Relaxed structures from a DFT study of CH3 adsorbed on Al-terminated θ-CuAl2(001) precovered with 8.2 CH3 per nm²

They can include metastable forms and reference structures, such as a clean host or a free molecule. Learned potentials proposed many of the starting structures, and made any amorphous part.

A slab (Al64C13Cu24H39), relaxed in rev-vdW-DF2 with the first 48 atoms held:
140
Lattice="12.0884 0 0 0 12.0884 0 0 0 22.5" pbc="T T F"
Al 3.979 0.957 6
Al 10.023 0.957 6
Al 0.957 2.065 6
Al 7.001 2.065 6
Al 5.088 3.979 6
Al 11.132 3.979 6
Al 2.065 5.088 6
Al 8.11 5.088 6
Al 3.979 7.001 6
Al 10.023 7.001 6
Al 0.957 8.11 6
Al 7.001 8.11 6
Al 5.088 10.023 6
Al 11.132 10.023 6
Al 2.065 11.132 6
Al 8.11 11.132 6
Cu 0 0 7.218
Cu 6.044 0 7.218
Cu 3.022 3.022 7.218
Cu 9.066 3.022 7.218
Cu 0 6.044 7.218
Cu 6.044 6.044 7.218
Cu 3.022 9.066 7.218
Cu 9.066 9.066 7.218
Al 2.065 0.957 8.435
Al 8.11 0.957 8.435
Al 5.088 2.065 8.435
Al 11.132 2.065 8.435
Al 0.957 3.979 8.435
Al 7.001 3.979 8.435
Al 3.979 5.088 8.435
Al 10.023 5.088 8.435
Al 2.065 7.001 8.435
Al 8.11 7.001 8.435
Al 5.088 8.11 8.435
Al 11.132 8.11 8.435
Al 0.957 10.023 8.435
Al 7.001 10.023 8.435
Al 3.979 11.132 8.435
Al 10.023 11.132 8.435
Cu 0 0 9.653
Cu 6.044 0 9.653
Cu 3.022 3.022 9.653
Cu 9.066 3.022 9.653
Cu 0 6.044 9.653
Cu 6.044 6.044 9.653
Cu 3.022 9.066 9.653
Cu 9.066 9.066 9.653
Al 9.957 0.894 10.809
Al 7.03 2.02 10.82
Al 0.998 2.096 10.809
Al 5.08 3.95 10.779
Al 11.162 4.02 10.808
Al 8.17 5.171 10.809
Al 3.916 6.939 10.756
Al 0.929 8.098 10.782
Al 11.083 10.048 10.817
Al 8.079 11.101 10.847
Al 2.146 11.193 10.813
Al 6.973 8.125 10.869
Al 5.101 9.996 10.87
Al 4.047 1.005 10.996
Al 2.04 5.057 10.976
Al 10.076 7.067 11
Cu 0.04 0.042 12.056
Cu 9.113 3.075 12.061
Cu 5.986 6.02 12.053
Cu 2.991 9.009 12.056
Cu 6.111 0.012 12.181
Cu 3.061 3.029 12.227
Cu 0.016 6.075 12.24
Cu 9.072 9.131 12.182
Al 11.27 2.2 12.879
Al 6.917 3.794 12.876
Al 0.763 9.94 12.874
Al 8.089 6.99 13.082
Al 3.974 11.107 13.085
Al 4.812 7.838 13.22
Al 8.162 1.207 13.452
Al 1.677 1.32 13.508
Al 1.161 4.168 13.533
Al 4.454 4.686 13.532
Al 10.407 4.691 13.525
Al 1.657 7.483 13.544
Al 10.264 11.18 13.45
Al 5.054 1.896 13.568
Al 10.955 8.076 13.572
Al 7.556 10.585 13.552
C 7.977 6.52 15.005
C 3.53 11.01 15.015
H 7.386 5.602 15.133
C 5.08 8.134 15.149
H 2.669 10.345 15.166
H 5.86 8.868 15.349
C 8.235 1.719 15.394
C 10.752 11.234 15.398
C 1.332 1.115 15.467
C 5.041 1.63 15.549
C 1.446 4.251 15.504
C 10.261 4.375 15.495
C 4.541 4.887 15.516
H 8.917 6.41 15.539
H 7.425 7.346 15.472
C 1.795 7.582 15.536
H 4.404 10.546 15.491
C 7.42 10.455 15.543
H 3.343 11.952 15.524
H 7.875 2.743 15.564
H 5.366 7.197 15.635
C 10.679 8.058 15.551
H 4.153 8.495 15.603
H 11.758 10.833 15.581
H 1.21 0.061 15.734
H 10.75 0.193 15.732
H 0.391 1.631 15.707
H 9.284 1.681 15.722
H 10.683 3.384 15.712
H 5.419 0.637 15.824
H 2.316 3.647 15.779
H 9.222 4.369 15.841
H 5.579 5.115 15.798
H 9.688 8.446 15.82
H 1.827 8.641 15.835
H 1.595 5.256 15.901
H 3.894 5.674 15.916
H 7.701 9.464 15.928
H 6.422 10.71 15.925
H 7.654 1.047 16.034
H 4.051 1.758 16.006
H 5.709 2.379 15.992
H 0.575 3.817 16.007
H 4.262 3.95 16.006
H 0.907 7.135 15.996
H 2.681 7.092 15.952
H 10.794 7.064 16.002
H 11.432 8.714 16.005
H 10.051 10.674 16.025
H 8.123 11.18 15.969
H 2.112 1.549 16.104
H 10.825 5.111 16.084

A slab (Al64C13Cu24H39), relaxed in rev-vdW-DF2 with the first 48 atoms held:
140
Lattice="12.0884 0 0 0 12.0884 0 0 0 22.5" pbc="T T F"
Al 3.979 0.957 6
Al 10.023 0.957 6
Al 0.957 2.065 6
Al 7.001 2.065 6
Al 5.088 3.979 6
Al 11.132 3.979 6
Al 2.065 5.088 6
Al 8.11 5.088 6
Al 3.979 7.001 6
Al 10.023 7.001 6
Al 0.957 8.11 6
Al 7.001 8.11 6
Al 5.088 10.023 6
Al 11.132 10.023 6
Al 2.065 11.132 6
Al 8.11 11.132 6
Cu 0 0 7.218
Cu 6.044 0 7.218
Cu 3.022 3.022 7.218
Cu 9.066 3.022 7.218
Cu 0 6.044 7.218
Cu 6.044 6.044 7.218
Cu 3.022 9.066 7.218
Cu 9.066 9.066 7.218
Al 2.065 0.957 8.435
Al 8.11 0.957 8.435
Al 5.088 2.065 8.435
Al 11.132 2.065 8.435
Al 0.957 3.979 8.435
Al 7.001 3.979 8.435
Al 3.979 5.088 8.435
Al 10.023 5.088 8.435
Al 2.065 7.001 8.435
Al 8.11 7.001 8.435
Al 5.088 8.11 8.435
Al 11.132 8.11 8.435
Al 0.957 10.023 8.435
Al 7.001 10.023 8.435
Al 3.979 11.132 8.435
Al 10.023 11.132 8.435
Cu 0 0 9.653
Cu 6.044 0 9.653
Cu 3.022 3.022 9.653
Cu 9.066 3.022 9.653
Cu 0 6.044 9.653
Cu 6.044 6.044 9.653
Cu 3.022 9.066 9.653
Cu 9.066 9.066 9.653
Al 8.172 11.194 10.735
Al 3.972 0.906 10.838
Al 0.994 2.016 10.796
Al 5.145 3.951 10.783
Al 11.134 3.958 10.793
Al 2.118 5.144 10.83
Al 9.956 6.953 10.813
Al 0.963 8.11 10.847
Al 6.937 8.155 10.832
Al 11.174 9.999 10.807
Al 2.073 11.122 10.838
Al 10.095 1.044 10.869
Al 7.095 2.051 10.874
Al 3.986 7.037 10.89
Al 5.076 10.072 10.944
Al 8.079 5.045 10.973
Cu 9.044 9.128 12.034
Cu 3.084 3.034 12.057
Cu 6.031 6.007 12.143
Cu 12.056 5.995 12.091
Cu 6.189 12.067 12.119
Cu 0.103 0 12.162
Cu 3.041 9.159 12.167
Cu 9.127 3.052 12.256
Al 5.29 2.155 12.928
Al 0.875 3.721 12.869
Al 9.937 11.35 12.882
Al 11.15 8.138 13.002
Al 2.032 7.061 13.131
Al 8.113 7.082 13.076
Al 5.033 8.032 13.228
Al 4.219 11.3 13.418
Al 2.068 1.236 13.491
Al 4.36 4.659 13.48
Al 7.507 10.415 13.543
Al 7.985 1.168 13.576
Al 11.046 1.792 13.597
Al 7.171 4.088 13.569
Al 10.583 4.611 13.626
Al 1.555 10.601 13.582
C 11.206 8.606 14.921
C 8.43 7.021 15.023
C 1.891 6.71 15.078
C 5.018 8.15 15.212
H 10.451 9.372 15.151
H 1.395 5.746 15.255
H 8.999 7.903 15.307
H 0.075 8.969 15.28
C 2.082 1.812 15.423
C 4.019 4.517 15.44
H 8.937 6.14 15.417
C 4.636 11.558 15.363
C 10.929 1.207 15.513
C 7.128 4.38 15.548
H 7.443 7.076 15.499
H 1.23 7.487 15.479
H 10.97 7.698 15.491
H 4.024 8.493 15.53
C 7.729 10.199 15.527
H 5.648 11.961 15.458
C 7.765 1.375 15.557
H 1.439 2.682 15.625
C 10.866 4.727 15.61
H 2.826 6.739 15.641
H 5.195 7.148 15.629
H 5.761 8.829 15.634
C 1.555 10.493 15.583
H 10.223 0.38 15.664
H 3.111 2.107 15.667
H 2.952 4.405 15.652
H 3.951 0.21 15.793
H 11.921 0.849 15.809
H 4.528 3.609 15.79
H 6.627 5.32 15.796
H 8.745 10.54 15.782
H 6.724 1.544 15.863
H 8.366 2.219 15.914
H 11.776 4.158 15.857
H 11.026 5.761 15.945
H 7.649 9.16 15.853
H 1.83 9.489 15.94
H 6.548 3.569 15.999
H 8.114 4.384 16.026
H 4.406 5.357 16.029
H 4.561 10.642 15.961
H 0.584 10.77 16.018
H 2.308 11.18 15.978
H 8.127 0.478 16.069
H 1.786 1.016 16.117
H 7.021 10.791 16.115
H 10.643 2.02 16.195
H 10.047 4.296 16.202

A slab (Al64C12Cu24H36), relaxed in rev-vdW-DF2 with the first 48 atoms held:
136
Lattice="12.0884 0 0 0 12.0884 0 0 0 22.5" pbc="T T F"
Al 3.979 0.957 6
Al 10.023 0.957 6
Al 0.957 2.065 6
Al 7.001 2.065 6
Al 5.088 3.979 6
Al 11.132 3.979 6
Al 2.065 5.088 6
Al 8.11 5.088 6
Al 3.979 7.001 6
Al 10.023 7.001 6
Al 0.957 8.11 6
Al 7.001 8.11 6
Al 5.088 10.023 6
Al 11.132 10.023 6
Al 2.065 11.132 6
Al 8.11 11.132 6
Cu 0 0 7.218
Cu 6.044 0 7.218
Cu 3.022 3.022 7.218
Cu 9.066 3.022 7.218
Cu 0 6.044 7.218
Cu 6.044 6.044 7.218
Cu 3.022 9.066 7.218
Cu 9.066 9.066 7.218
Al 2.065 0.957 8.435
Al 8.11 0.957 8.435
Al 5.088 2.065 8.435
Al 11.132 2.065 8.435
Al 0.957 3.979 8.435
Al 7.001 3.979 8.435
Al 3.979 5.088 8.435
Al 10.023 5.088 8.435
Al 2.065 7.001 8.435
Al 8.11 7.001 8.435
Al 5.088 8.11 8.435
Al 11.132 8.11 8.435
Al 0.957 10.023 8.435
Al 7.001 10.023 8.435
Al 3.979 11.132 8.435
Al 10.023 11.132 8.435
Cu 0 0 9.653
Cu 6.044 0 9.653
Cu 3.022 3.022 9.653
Cu 9.066 3.022 9.653
Cu 0 6.044 9.653
Cu 6.044 6.044 9.653
Cu 3.022 9.066 9.653
Cu 9.066 9.066 9.653
Al 6.947 2.088 10.744
Al 0.903 8.112 10.74
Al 9.965 0.905 10.817
Al 0.997 2.043 10.825
Al 11.145 3.971 10.759
Al 3.941 6.937 10.753
Al 11.103 10.052 10.813
Al 2.124 11.17 10.816
Al 5.015 4.002 10.872
Al 2.035 5.006 10.86
Al 8.14 5.152 10.867
Al 7.021 8.112 10.904
Al 5.141 9.981 10.853
Al 8.104 11.122 10.869
Al 4.007 0.986 10.976
Al 10.043 7.024 10.989
Cu 9.054 3.031 12.037
Cu 3.071 8.982 12.049
Cu 12.055 5.975 12.138
Cu 5.975 6.062 12.133
Cu 0.015 12.079 12.123
Cu 6.042 12.081 12.129
Cu 9.134 9.075 12.197
Cu 3.016 2.992 12.261
Al 11.241 2.229 12.863
Al 6.834 3.817 12.915
Al 2.162 6.79 12.912
Al 0.907 9.791 12.883
Al 3.921 11.066 13.091
Al 8.021 7.035 13.222
Al 7.867 1.243 13.289
Al 7.16 10.166 13.265
Al 10.275 4.735 13.436
Al 4.621 7.675 13.537
Al 11.16 7.864 13.543
Al 1.589 1.378 13.585
Al 4.998 1.896 13.57
Al 1.111 4.205 13.588
Al 4.17 4.854 13.591
Al 10.558 10.659 13.555
C 3.444 11.034 15.021
C 8.471 1.178 15.18
H 9.524 1.482 15.247
C 7.911 6.797 15.191
C 7.021 10.068 15.243
H 2.685 10.257 15.202
H 8.823 4.053 15.445
C 9.878 4.352 15.364
H 7.545 5.795 15.449
C 5.107 1.52 15.535
C 1.252 4.61 15.549
H 7.17 7.523 15.549
C 11.347 7.655 15.524
C 4.411 7.856 15.523
C 10.686 10.943 15.525
H 3.103 11.968 15.464
C 1.251 1.28 15.559
C 4.495 4.659 15.558
H 6.298 9.335 15.605
H 4.363 10.752 15.555
H 6.733 11.049 15.643
H 8.35 0.224 15.701
H 5.539 0.528 15.717
H 7.88 1.937 15.715
H 10.483 3.489 15.68
H 1.532 5.656 15.742
H 8.849 6.98 15.725
H 8.004 9.794 15.652
H 0.364 1.885 15.798
H 5.562 4.762 15.809
H 3.407 7.474 15.768
H 0.232 8.104 15.787
H 10.791 12.003 15.778
H 1.044 0.245 15.863
H 4.149 3.692 15.933
H 11.366 6.613 15.859
H 4.451 8.886 15.881
H 11.597 10.424 15.86
H 5.781 2.265 15.979
H 1.991 3.966 16.04
H 0.281 4.431 16.032
H 4.154 1.574 16.075
H 10.056 5.172 16.068
H 3.941 5.435 16.098
H 5.142 7.258 16.081
H 10.576 8.197 16.09
H 9.84 10.534 16.094
H 2.081 1.665 16.169
